Relaxed structures from a DFT study of Sn at the Σ5 (210)[001] symmetric tilt grain boundary in fcc Ir

They can include metastable forms and reference structures, such as a clean host or a free molecule. Learned potentials proposed many of the starting structures, and made any amorphous part.

A periodic cell (Ir107Sn), relaxed in r2SCAN:
108
Lattice="11.5349 0 0 0 11.5349 0 0 0 11.5349" pbc="T T T"
Ir 3.851 0 0.001
Sn 7.689 0 0
Ir 11.528 -0.001 -0.001
Ir 1.922 1.923 0
Ir 5.737 1.952 0
Ir 9.643 1.952 0
Ir 7.689 3.837 0.001
Ir 0.014 3.86 0
Ir 3.83 3.86 -0.001
Ir 1.922 5.767 0
Ir 5.768 5.768 0
Ir 9.611 5.767 0
Ir 0.014 7.674 0.001
Ir 3.83 7.674 0
Ir 7.689 7.697 -0.001
Ir 1.922 9.612 0
Ir 5.736 9.582 0
Ir 9.642 9.582 0
Ir 1.922 0 1.922
Ir 0.003 1.925 1.925
Ir 3.842 1.925 1.925
Ir 1.922 3.844 1.927
Ir 5.764 3.848 1.925
Ir 9.614 3.847 1.925
Ir -0.001 5.767 1.927
Ir 3.845 5.767 1.927
Ir 7.69 5.768 1.923
Ir 1.922 7.69 1.927
Ir 5.765 7.686 1.925
Ir 9.615 7.686 1.925
Ir 0.003 9.61 1.925
Ir 3.841 9.61 1.925
Ir 5.737 0 1.954
Ir 9.643 -0.001 1.954
Ir 7.689 1.952 1.952
Ir 7.689 9.582 1.952
Ir 7.689 0 3.839
Ir 1.922 1.927 3.845
Ir 5.764 1.926 3.849
Ir 9.614 1.924 3.848
Ir -0.001 3.845 3.846
Ir 3.844 3.846 3.846
Ir 1.921 5.767 3.847
Ir 5.762 5.767 3.845
Ir 9.617 5.767 3.845
Ir 0 7.69 3.845
Ir 3.845 7.689 3.845
Ir 1.922 9.608 3.845
Ir 5.765 9.61 3.848
Ir 9.614 9.61 3.849
Ir 0.015 0 3.861
Ir 3.83 -0.001 3.86
Ir 7.689 3.86 3.861
Ir 7.69 7.674 3.86
Ir 1.922 0 5.768
Ir 5.768 -0.001 5.768
Ir 9.611 0 5.768
Ir 0 1.926 5.768
Ir 3.844 1.927 5.768
Ir 7.69 1.922 5.768
Ir 1.922 3.845 5.768
Ir 5.763 3.845 5.768
Ir 9.617 3.845 5.767
Ir 0.001 5.767 5.767
Ir 3.843 5.768 5.768
Ir 7.689 5.767 5.768
Ir 1.922 7.689 5.768
Ir 5.762 7.69 5.768
Ir 9.617 7.69 5.768
Ir 0 9.608 5.768
Ir 3.844 9.608 5.767
Ir 7.689 9.612 5.767
Ir 0.014 0 7.675
Ir 3.829 0 7.675
Ir 7.69 0 7.697
Ir 1.922 1.927 7.69
Ir 5.765 1.924 7.687
Ir 9.614 1.924 7.687
Ir 0 3.845 7.69
Ir 3.844 3.844 7.69
Ir 7.689 3.86 7.675
Ir 1.923 5.768 7.688
Ir 5.763 5.768 7.69
Ir 9.617 5.767 7.69
Ir 0 7.689 7.689
Ir 3.845 7.69 7.69
Ir 7.689 7.674 7.675
Ir 1.922 9.608 7.69
Ir 5.765 9.61 7.687
Ir 9.615 9.609 7.686
Ir 1.922 -0.001 9.613
Ir 5.736 0.001 9.582
Ir 9.642 -0.001 9.582
Ir 0.003 1.925 9.61
Ir 3.842 1.924 9.61
Ir 7.689 1.953 9.583
Ir 1.922 3.845 9.608
Ir 5.764 3.849 9.61
Ir 9.614 3.848 9.61
Ir -0.001 5.767 9.608
Ir 3.845 5.767 9.608
Ir 7.689 5.767 9.613
Ir 1.922 7.69 9.608
Ir 5.765 7.687 9.61
Ir 9.615 7.686 9.61
Ir 0.003 9.61 9.61
Ir 3.841 9.61 9.61
Ir 7.69 9.582 9.583

A periodic cell (Ir108Sn), relaxed in r2SCAN:
109
Lattice="11.5349 0 0 0 11.5349 0 0 0 11.5349" pbc="T T T"
Ir 3.881 0.047 0.038
Ir 7.67 0.046 0.037
Ir 5.774 1.946 0.024
Ir 2.012 2.01 0.024
Ir 9.535 2.012 0.023
Ir 0.006 3.856 0.036
Ir 3.874 3.897 0.025
Ir 7.673 3.898 0.024
Ir 1.95 5.759 0.036
Ir 5.774 5.789 0.026
Ir 9.598 5.759 0.035
Ir 3.889 7.678 0.037
Ir 7.66 7.681 0.034
Ir 5.773 9.636 0.043
Ir 0.003 7.444 0.11
Ir 2.224 9.621 0.116
Ir 9.333 9.622 0.113
Sn 0.004 0.363 0.163
Ir 7.684 1.958 1.949
Ir 5.775 3.874 1.944
Ir 1.982 0.021 1.991
Ir 5.775 0.037 1.957
Ir 9.564 0.024 1.991
Ir 3.864 1.958 1.95
Ir 1.942 3.872 1.96
Ir 9.606 3.873 1.958
Ir 0.006 5.758 2.017
Ir 3.857 5.787 1.954
Ir 7.69 5.785 1.953
Ir 1.941 7.707 1.952
Ir 5.776 7.706 1.959
Ir 9.607 7.707 1.954
Ir 0.006 9.619 1.973
Ir 3.893 9.638 2.031
Ir 7.658 9.635 2.03
Ir 0.007 2.026 2.068
Ir 0.007 0.018 3.865
Ir 3.885 0.042 3.888
Ir 7.663 0.043 3.888
Ir 1.951 1.961 3.875
Ir 5.773 1.966 3.873
Ir 9.598 1.962 3.875
Ir 0.006 3.892 3.889
Ir 3.863 3.871 3.873
Ir 7.685 3.872 3.873
Ir 1.946 5.785 3.87
Ir 5.774 5.783 3.875
Ir 9.602 5.785 3.869
Ir 0.006 7.704 3.883
Ir 3.866 7.702 3.874
Ir 7.682 7.702 3.874
Ir 1.918 9.632 3.878
Ir 5.773 9.634 3.875
Ir 9.631 9.631 3.877
Ir 0.006 1.991 5.714
Ir 0.007 5.756 5.72
Ir 3.888 9.638 5.719
Ir 7.655 9.638 5.713
Ir 1.933 0.033 5.794
Ir 5.773 0.039 5.791
Ir 9.614 0.031 5.796
Ir 3.861 1.964 5.797
Ir 7.686 1.962 5.796
Ir 1.944 3.874 5.787
Ir 5.774 3.872 5.807
Ir 9.602 3.875 5.787
Ir 3.862 5.784 5.797
Ir 7.686 5.784 5.796
Ir 1.937 7.708 5.797
Ir 5.773 7.704 5.786
Ir 9.611 7.713 5.801
Ir 0.007 9.636 5.763
Ir 0.01 0.327 7.633
Ir 0.013 7.418 7.645
Ir 2.224 9.633 7.638
Ir 9.305 9.636 7.634
Ir 3.895 0.052 7.698
Ir 7.649 0.055 7.697
Ir 1.96 1.987 7.704
Ir 5.773 1.954 7.721
Ir 9.588 1.987 7.703
Ir 0.006 3.893 7.681
Ir 3.851 3.87 7.721
Ir 7.697 3.872 7.723
Ir 1.962 5.759 7.712
Ir 5.773 5.794 7.72
Ir 9.588 5.762 7.711
Ir 3.886 7.69 7.709
Ir 7.657 7.686 7.707
Ir 5.774 9.636 7.703
Ir 11.524 9.643 8.511
Ir 1.936 0.001 9.591
Ir 5.773 0.037 9.64
Ir 9.61 -0.001 9.591
Ir 0.007 2.012 9.598
Ir 3.865 1.958 9.636
Ir 7.683 1.958 9.636
Ir 1.941 3.873 9.639
Ir 5.774 3.873 9.633
Ir 9.606 3.873 9.638
Ir 0.006 5.751 9.647
Ir 3.861 5.786 9.636
Ir 7.686 5.787 9.637
Ir 1.911 7.733 9.637
Ir 5.773 7.703 9.642
Ir 9.637 7.735 9.633
Ir 3.898 9.63 9.643
Ir 7.647 9.631 9.646
Ir 0.016 9.679 10.728

A periodic cell (Ir149Sn), relaxed in r2SCAN with the first 25 atoms held:
150
Lattice="9.6125 4.2988 0 0 8.5976 0 0 0 26.6006" pbc="T T T"
Ir 0 0.479 1.174
Ir 1.923 4.778 1.174
Ir 5.767 4.778 1.174
Ir 3.845 9.077 1.174
Ir 7.69 9.077 1.174
Ir 0 3.017 1.84
Ir 3.845 3.017 1.84
Ir 1.923 7.316 1.84
Ir 5.767 7.316 1.84
Ir 7.69 11.615 1.84
Ir 0 2.996 24.702
Ir 3.845 2.996 24.702
Ir 1.923 7.295 24.702
Ir 5.767 7.295 24.702
Ir 7.69 11.594 24.702
Ir 0 0.45 25.368
Ir 1.923 4.749 25.368
Ir 5.767 4.749 25.368
Ir 3.845 9.048 25.368
Ir 7.69 9.048 25.368
Ir 1.922 2.208 26.577
Ir 0 6.507 26.577
Ir 3.845 6.507 26.577
Ir 7.69 6.507 26.577
Ir 5.767 10.806 26.577
Ir 1.922 1.299 2.744
Ir 0 5.598 2.743
Ir 3.845 5.597 2.747
Ir 7.69 5.597 2.744
Ir 5.768 9.897 2.744
Ir 1.922 3.857 3.636
Ir 5.767 3.857 3.636
Ir 3.845 8.155 3.638
Ir 7.69 8.155 3.637
Ir 9.611 12.454 3.637
Ir -0.001 2.156 4.447
Ir 3.845 2.153 4.442
Ir 1.922 6.455 4.444
Ir 5.767 6.455 4.444
Ir 7.69 10.753 4.447
Ir -0.001 4.729 5.317
Ir 3.844 4.728 5.323
Ir 7.689 4.729 5.317
Ir 1.921 9.028 5.319
Ir 5.767 9.027 5.319
Ir 1.92 3.014 6.213
Ir 5.769 3.014 6.213
Ir -0.001 7.312 6.215
Ir 3.845 7.314 6.222
Ir 7.69 7.312 6.216
Ir 0.001 1.306 6.998
Ir 1.92 5.605 6.995
Ir 5.768 5.605 6.995
Ir 3.844 9.905 7
Ir 7.688 9.904 6.997
Ir 0 3.887 7.905
Ir 3.845 3.893 7.884
Ir 7.69 3.887 7.905
Ir 1.924 8.184 7.903
Ir 5.766 8.184 7.903
Ir 1.924 2.164 8.765
Ir 0.003 6.458 8.763
Ir 3.845 6.46 8.775
Ir 7.686 6.458 8.762
Ir 5.765 10.762 8.766
Ir 1.923 4.76 9.58
Ir 5.766 4.76 9.58
Ir 9.603 4.752 9.572
Ir 3.845 9.064 9.599
Ir 7.697 9.05 9.572
Ir 3.844 3.047 10.467
Ir 1.917 7.312 10.481
Ir 5.772 7.312 10.482
Ir 9.607 7.307 10.471
Ir 7.693 11.605 10.471
Ir 1.889 1.282 11.332
Ir 5.799 9.88 11.333
Ir 3.844 5.568 11.38
Ir 7.704 5.599 11.377
Ir 9.597 9.898 11.377
Ir 1.884 3.861 12.062
Ir 5.803 3.861 12.062
Ir 3.844 8.102 12.059
Ir 7.694 8.133 12.064
Ir 9.607 12.432 12.064
Ir 0.004 2.087 13.27
Sn 3.844 2.061 13.271
Ir 1.914 6.391 13.272
Ir 5.775 6.392 13.271
Ir 7.687 10.685 13.273
Ir 1.888 3.847 14.477
Ir 5.805 3.847 14.476
Ir 3.846 8.087 14.48
Ir 7.695 8.118 14.475
Ir 9.609 12.417 14.475
Ir 1.891 1.27 15.207
Ir 3.846 5.555 15.163
Ir 7.706 5.586 15.164
Ir 5.8 9.866 15.207
Ir 9.598 9.885 15.164
Ir 3.845 3.032 16.075
Ir 1.919 7.298 16.058
Ir 5.773 7.298 16.058
Ir 9.609 7.293 16.069
Ir 7.694 11.591 16.069
Ir 3.845 9.047 16.94
Ir 1.924 4.743 16.958
Ir 5.768 4.743 16.958
Ir 9.604 4.734 16.966
Ir 7.699 9.033 16.967
Ir 1.924 2.146 17.775
Ir 0.003 6.44 17.777
Ir 3.846 6.442 17.766
Ir 7.687 6.44 17.777
Ir 5.767 10.744 17.775
Ir 0.001 3.868 18.636
Ir 7.691 3.869 18.636
Ir 1.925 8.166 18.638
Ir 5.767 8.166 18.637
Ir 3.846 3.875 18.656
Ir 0.002 1.286 19.542
Ir 1.92 5.586 19.544
Ir 5.769 5.585 19.544
Ir 3.845 9.885 19.538
Ir 7.689 9.884 19.541
Ir 1.921 2.993 20.325
Ir 5.77 2.993 20.326
Ir 0.001 7.291 20.323
Ir 3.846 7.293 20.317
Ir 7.691 7.291 20.323
Ir 0 4.707 21.223
Ir 3.844 4.707 21.217
Ir 7.689 4.707 21.223
Ir 1.922 9.006 21.221
Ir 5.767 9.006 21.221
Ir 0 2.133 22.094
Ir 3.846 2.131 22.098
Ir 1.922 6.432 22.097
Ir 5.768 6.433 22.096
Ir 7.691 10.731 22.094
Ir 1.923 3.833 22.903
Ir 5.767 3.833 22.903
Ir -0.001 8.132 22.902
Ir 3.845 8.131 22.9
Ir 7.691 8.132 22.902
Ir 1.922 1.276 23.795
Ir 0 5.575 23.796
Ir 3.845 5.574 23.793
Ir 7.69 5.575 23.796
Ir 5.768 9.873 23.795

A periodic cell (Ir149Sn), relaxed in r2SCAN with the first 25 atoms held:
150
Lattice="9.6125 4.2988 0 0 8.5976 0 0 0 26.6006" pbc="T T T"
Ir 0 0.479 1.174
Ir 1.923 4.778 1.174
Ir 5.767 4.778 1.174
Ir 3.845 9.077 1.174
Ir 7.69 9.077 1.174
Ir 0 3.017 1.84
Ir 3.845 3.017 1.84
Ir 1.923 7.316 1.84
Ir 5.767 7.316 1.84
Ir 7.69 11.615 1.84
Ir 0 2.996 24.702
Ir 3.845 2.996 24.702
Ir 1.923 7.295 24.702
Ir 5.767 7.295 24.702
Ir 7.69 11.594 24.702
Ir 0 0.45 25.368
Ir 1.923 4.749 25.368
Ir 5.767 4.749 25.368
Ir 3.845 9.048 25.368
Ir 7.69 9.048 25.368
Ir 1.922 2.208 26.577
Ir 0 6.507 26.577
Ir 3.845 6.507 26.577
Ir 7.69 6.507 26.577
Ir 5.767 10.806 26.577
Ir 1.922 1.297 2.742
Ir 0 5.599 2.742
Ir 3.845 5.599 2.742
Ir 7.689 5.599 2.743
Ir 5.768 9.898 2.744
Ir 1.922 3.854 3.645
Ir 5.766 3.855 3.64
Ir 0 8.156 3.641
Ir 3.844 8.156 3.641
Ir 7.69 8.155 3.64
Ir 3.846 2.154 4.445
Ir 1.922 6.455 4.447
Ir 5.767 6.454 4.446
Ir 9.611 6.453 4.445
Ir 7.689 10.752 4.446
Ir 3.847 4.73 5.318
Ir 7.691 4.73 5.316
Ir 1.921 9.029 5.324
Ir 5.765 9.028 5.316
Ir 9.608 9.029 5.318
Ir 1.922 3.017 6.205
Ir 5.769 3.012 6.228
Ir 0 7.311 6.225
Ir 3.844 7.312 6.225
Ir 7.688 7.311 6.228
Ir 0.003 1.304 7.008
Ir 1.921 5.603 6.991
Ir 5.766 5.602 6.997
Ir 3.839 9.901 7.008
Ir 7.69 9.9 6.997
Ir 0 3.88 7.902
Ir 3.844 3.88 7.902
Ir 7.683 3.882 7.895
Ir 1.922 8.183 7.917
Ir 5.773 8.181 7.895
Ir 1.921 2.158 8.775
Ir 7.694 6.45 8.771
Ir 3.845 6.455 8.781
Ir 5.761 10.749 8.771
Ir 9.611 10.753 8.781
Ir 1.921 4.735 9.571
Ir 9.604 4.75 9.582
Ir 5.77 4.764 9.588
Ir 3.85 9.049 9.582
Ir 7.684 9.063 9.588
Ir 3.843 3.027 10.475
Ir 1.921 7.279 10.48
Ir 5.785 7.315 10.453
Ir 9.611 7.325 10.475
Ir 7.67 11.614 10.453
Ir 3.864 5.589 11.394
Ir 7.692 5.592 11.394
Ir 5.762 9.89 11.395
Ir 9.59 9.888 11.393
Sn 1.921 1.284 11.702
Ir 5.778 3.83 12.063
Ir 1.921 3.961 12.077
Ir 3.919 8.091 12.068
Ir 7.676 8.129 12.063
Ir 9.537 12.39 12.069
Ir 1.922 6.438 13.295
Ir 5.769 6.369 13.28
Ir 7.687 10.67 13.28
Ir 3.961 2.113 13.354
Ir 9.494 6.412 13.353
Ir 1.922 3.821 14.472
Ir 5.78 3.836 14.486
Ir 0.005 8.132 14.484
Ir 3.838 8.132 14.484
Ir 7.677 8.135 14.486
Ir 0.002 5.587 15.146
Ir 3.843 5.587 15.146
Ir 1.922 1.292 15.152
Ir 7.675 5.581 15.166
Ir 5.781 9.88 15.165
Ir 3.849 3.005 16.055
Ir 1.921 7.304 16.057
Ir 5.761 7.306 16.065
Ir 9.607 7.304 16.056
Ir 7.695 11.605 16.065
Ir 0.001 0.446 16.956
Ir 1.922 4.741 16.95
Ir 5.762 4.744 16.958
Ir 3.842 9.044 16.956
Ir 7.694 9.043 16.957
Ir 1.921 2.149 17.764
Ir 0.001 6.443 17.762
Ir 3.842 6.443 17.761
Ir 7.687 6.445 17.764
Ir 5.768 10.743 17.764
Ir 0.001 3.87 18.639
Ir 3.844 3.87 18.639
Ir 7.691 3.87 18.638
Ir 1.922 8.169 18.635
Ir 5.766 8.169 18.638
Ir 0 1.287 19.538
Ir 1.921 5.583 19.535
Ir 5.767 5.585 19.539
Ir 3.843 9.885 19.538
Ir 7.689 9.884 19.538
Ir 1.923 2.994 20.317
Ir 5.767 2.994 20.317
Ir 0.001 7.292 20.315
Ir 3.845 7.292 20.316
Ir 7.69 7.293 20.317
Ir 3.844 4.71 21.222
Ir 7.689 4.709 21.22
Ir 1.922 9.008 21.22
Ir 5.766 9.008 21.219
Ir 9.611 9.009 21.222
Ir -0.001 2.134 22.093
Ir 3.845 2.134 22.093
Ir 1.922 6.433 22.092
Ir 5.767 6.432 22.093
Ir 7.689 10.732 22.093
Ir 1.922 3.833 22.898
Ir 5.768 3.833 22.9
Ir 0 8.132 22.898
Ir 3.845 8.132 22.898
Ir 7.689 8.132 22.899
Ir 1.922 1.277 23.794
Ir 0 5.576 23.794
Ir 3.844 5.576 23.794
Ir 7.69 5.576 23.795
Ir 5.767 9.874 23.794

A periodic cell (Ir149Sn), relaxed in r2SCAN with the first 25 atoms held:
150
Lattice="9.6125 4.2988 0 0 8.5976 0 0 0 26.6006" pbc="T T T"
Ir 0 0.479 1.174
Ir 1.923 4.778 1.174
Ir 5.767 4.778 1.174
Ir 3.845 9.077 1.174
Ir 7.69 9.077 1.174
Ir 0 3.017 1.84
Ir 3.845 3.017 1.84
Ir 1.923 7.316 1.84
Ir 5.767 7.316 1.84
Ir 7.69 11.615 1.84
Ir 0 2.996 24.702
Ir 3.845 2.996 24.702
Ir 1.923 7.295 24.702
Ir 5.767 7.295 24.702
Ir 7.69 11.594 24.702
Ir 0 0.45 25.368
Ir 1.923 4.749 25.368
Ir 5.767 4.749 25.368
Ir 3.845 9.048 25.368
Ir 7.69 9.048 25.368
Ir 1.922 2.208 26.577
Ir 0 6.507 26.577
Ir 3.845 6.507 26.577
Ir 7.69 6.507 26.577
Ir 5.767 10.806 26.577
Ir 1.922 1.301 2.745
Ir 0 5.599 2.745
Ir 3.845 5.598 2.745
Ir 7.69 5.599 2.745
Ir 5.767 9.898 2.745
Ir 1.922 3.858 3.641
Ir 5.768 3.857 3.64
Ir 0 8.156 3.641
Ir 3.845 8.156 3.641
Ir 7.689 8.156 3.64
Ir 0 2.156 4.448
Ir 3.845 2.156 4.448
Ir 1.922 6.456 4.449
Ir 5.767 6.455 4.447
Ir 7.689 10.754 4.447
Ir -0.001 4.732 5.318
Ir 3.844 4.732 5.319
Ir 7.689 4.731 5.321
Ir 1.922 9.03 5.32
Ir 5.767 9.03 5.321
Ir 1.922 3.015 6.222
Ir 5.767 3.016 6.222
Ir 0 7.313 6.224
Ir 3.844 7.314 6.224
Ir 7.69 7.315 6.223
Ir 0 1.308 7.001
Ir 1.922 5.604 7.004
Ir 5.767 5.606 7.001
Ir 3.844 9.905 7.001
Ir 7.689 9.905 7.001
Ir 0.001 3.889 7.902
Ir 3.844 3.889 7.902
Ir 7.691 3.889 7.903
Ir 1.922 8.188 7.906
Ir 5.766 8.188 7.903
Ir 1.922 2.168 8.777
Ir 0.001 6.462 8.779
Ir 3.842 6.463 8.779
Ir 7.687 6.463 8.776
Ir 5.769 10.762 8.777
Ir 0.001 0.465 9.583
Ir 1.922 4.759 9.587
Ir 5.762 4.763 9.581
Ir 3.843 9.062 9.583
Ir 7.693 9.062 9.582
Ir 3.848 3.021 10.484
Ir 1.921 7.32 10.483
Ir 5.761 7.322 10.475
Ir 9.607 7.319 10.485
Ir 7.694 11.621 10.475
Ir 1.922 1.306 11.389
Ir 0.001 5.601 11.395
Ir 3.842 5.601 11.395
Ir 7.675 5.594 11.376
Ir 5.78 9.893 11.376
Ir 1.921 3.838 12.065
Ir 5.779 3.852 12.053
Ir 0.005 8.149 12.056
Ir 3.839 8.148 12.056
Ir 7.678 8.151 12.053
Ir 3.962 2.121 13.187
Ir 1.922 6.437 13.245
Ir 9.495 6.42 13.186
Ir 5.771 6.368 13.264
Ir 7.687 10.668 13.264
Ir 5.781 3.813 14.476
Ir 1.923 3.946 14.462
Ir 3.917 8.074 14.471
Ir 7.678 8.112 14.476
Ir 9.542 12.372 14.471
Sn 1.922 1.27 14.831
Ir 3.866 5.574 15.148
Ir 7.695 5.576 15.145
Ir 5.763 9.875 15.144
Ir 9.592 9.873 15.149
Ir 0.002 3.01 16.063
Ir 3.844 3.01 16.064
Ir 1.923 7.262 16.06
Ir 5.785 7.298 16.085
Ir 7.672 11.597 16.085
Ir 5.772 4.745 16.95
Ir 7.685 9.043 16.95
Ir 1.923 4.715 16.967
Ir 9.605 4.729 16.956
Ir 3.852 9.029 16.956
Ir 1.923 2.138 17.764
Ir -0.001 6.434 17.759
Ir 3.847 6.434 17.759
Ir 7.696 6.43 17.767
Ir 5.762 10.729 17.767
Ir 0.001 3.86 18.638
Ir 3.846 3.86 18.638
Ir 7.685 3.862 18.645
Ir 1.923 8.163 18.623
Ir 5.774 8.161 18.645
Ir 0.004 1.282 19.531
Ir 1.922 5.58 19.547
Ir 5.766 5.58 19.542
Ir 3.839 9.879 19.531
Ir 7.691 9.879 19.542
Ir 1.923 2.993 20.334
Ir 5.771 2.989 20.31
Ir 0.002 7.288 20.314
Ir 3.845 7.288 20.314
Ir 7.689 7.288 20.31
Ir 3.848 4.707 21.222
Ir 7.692 4.707 21.224
Ir 1.922 9.007 21.216
Ir 5.766 9.006 21.223
Ir 9.609 9.006 21.222
Ir 3.847 2.131 22.096
Ir 1.923 6.431 22.094
Ir 5.768 6.43 22.094
Ir 9.611 6.43 22.096
Ir 7.69 10.729 22.095
Ir 1.923 3.829 22.894
Ir 5.767 3.83 22.899
Ir 0 8.131 22.898
Ir 3.845 8.131 22.898
Ir 7.691 8.13 22.899
Ir 1.922 1.274 23.797
Ir 0 5.576 23.797
Ir 3.845 5.576 23.797
Ir 7.689 5.575 23.795
Ir 5.768 9.874 23.795

A periodic cell (Ir149Sn), relaxed in r2SCAN with the first 25 atoms held:
150
Lattice="9.6125 4.2988 0 0 8.5976 0 0 0 26.6006" pbc="T T T"
Ir 0 0.479 1.174
Ir 1.923 4.778 1.174
Ir 5.767 4.778 1.174
Ir 3.845 9.077 1.174
Ir 7.69 9.077 1.174
Ir 0 3.017 1.84
Ir 3.845 3.017 1.84
Ir 1.923 7.316 1.84
Ir 5.767 7.316 1.84
Ir 7.69 11.615 1.84
Ir 0 2.996 24.702
Ir 3.845 2.996 24.702
Ir 1.923 7.295 24.702
Ir 5.767 7.295 24.702
Ir 7.69 11.594 24.702
Ir 0 0.45 25.368
Ir 1.923 4.749 25.368
Ir 5.767 4.749 25.368
Ir 3.845 9.048 25.368
Ir 7.69 9.048 25.368
Ir 1.922 2.208 26.577
Ir 0 6.507 26.577
Ir 3.845 6.507 26.577
Ir 7.69 6.507 26.577
Ir 5.767 10.806 26.577
Ir 1.922 1.304 2.745
Ir 0.001 5.604 2.745
Ir 3.844 5.604 2.746
Ir 7.689 5.604 2.743
Ir 5.768 9.903 2.743
Ir 1.922 3.861 3.635
Ir 5.769 3.866 3.642
Ir 0.001 8.164 3.638
Ir 3.844 8.164 3.639
Ir 7.689 8.165 3.642
Ir 0 2.167 4.449
Ir 3.844 2.167 4.449
Ir 5.766 6.464 4.448
Ir 7.691 10.763 4.448
Ir 1.923 6.463 4.453
Ir 3.848 4.743 5.322
Ir 7.69 4.744 5.32
Ir 1.922 9.043 5.321
Ir 5.767 9.042 5.32
Ir 9.609 9.042 5.323
Ir 1.923 3.034 6.228
Ir 5.765 3.032 6.216
Ir 0.001 7.33 6.219
Ir 3.844 7.33 6.22
Ir 7.693 7.331 6.217
Ir 0.002 1.326 7.002
Ir 1.922 5.628 6.992
Ir 5.772 5.629 7.01
Ir 3.843 9.924 7.001
Ir 7.687 9.928 7.01
Ir 0.003 3.907 7.907
Ir 3.843 3.907 7.907
Ir 7.694 3.913 7.899
Ir 1.923 8.208 7.908
Ir 5.764 8.211 7.899
Ir 1.923 2.194 8.8
Ir 3.853 6.49 8.78
Ir 7.678 6.48 8.758
Ir 5.779 10.778 8.758
Ir 9.605 10.787 8.78
Ir 0.001 0.49 9.586
Ir 1.923 4.809 9.55
Ir 5.766 4.782 9.592
Ir 3.844 9.088 9.587
Ir 7.691 9.082 9.592
Ir 3.875 3.023 10.482
Ir 1.923 7.32 10.496
Ir 9.583 7.322 10.483
Ir 5.787 7.371 10.465
Ir 7.67 11.67 10.464
Ir 1.923 1.267 11.362
Ir 7.681 5.627 11.413
Ir 3.923 5.665 11.372
Ir 5.776 9.925 11.413
Ir 9.534 9.964 11.373
Sn 1.923 3.944 12.071
Ir 5.772 3.877 12.073
Ir 3.861 8.184 12.069
Ir 7.686 8.176 12.074
Ir 9.596 12.482 12.069
Ir 3.884 2.046 13.345
Ir 9.576 6.345 13.343
Ir 1.923 6.445 13.323
Ir 5.779 6.379 13.312
Ir 7.679 10.679 13.31
Ir 1.923 3.761 14.531
Ir 5.771 3.797 14.481
Ir 3.852 8.086 14.486
Ir 7.689 8.096 14.481
Ir 9.608 12.385 14.486
Ir -0.001 5.556 15.145
Ir 3.847 5.555 15.144
Ir 1.923 1.247 15.156
Ir 7.684 5.558 15.16
Ir 5.776 9.857 15.16
Ir 3.86 2.966 16.058
Ir 1.923 7.265 16.055
Ir 5.77 7.279 16.064
Ir 9.599 7.266 16.06
Ir 7.689 11.578 16.064
Ir 0.001 0.415 16.955
Ir 1.923 4.723 16.967
Ir 5.767 4.716 16.952
Ir 3.845 9.013 16.955
Ir 7.692 9.015 16.953
Ir 1.923 2.12 17.765
Ir -0.001 6.418 17.76
Ir 3.846 6.418 17.761
Ir 7.688 6.417 17.769
Ir 5.77 10.716 17.768
Ir 0 3.846 18.639
Ir 3.847 3.846 18.638
Ir 7.69 3.846 18.639
Ir 1.923 8.146 18.638
Ir 5.769 8.146 18.639
Ir 0 1.266 19.536
Ir 1.923 5.563 19.533
Ir 5.766 5.565 19.537
Ir 3.844 9.863 19.535
Ir 7.69 9.864 19.537
Ir 1.923 2.976 20.317
Ir 5.768 2.976 20.318
Ir 0.002 7.274 20.316
Ir 3.845 7.274 20.316
Ir 7.691 7.275 20.319
Ir 0.001 4.696 21.222
Ir 3.844 4.696 21.222
Ir 7.69 4.695 21.22
Ir 1.922 8.994 21.22
Ir 5.767 8.993 21.22
Ir 0 2.123 22.092
Ir 3.846 2.123 22.093
Ir 1.923 6.421 22.092
Ir 5.768 6.421 22.092
Ir 7.69 10.721 22.092
Ir 1.922 3.824 22.899
Ir 5.768 3.825 22.9
Ir 0 8.124 22.898
Ir 3.845 8.123 22.898
Ir 7.69 8.124 22.9
Ir 1.922 1.27 23.793
Ir 0 5.571 23.795
Ir 3.845 5.571 23.794
Ir 7.69 5.571 23.794
Ir 5.767 9.87 23.795
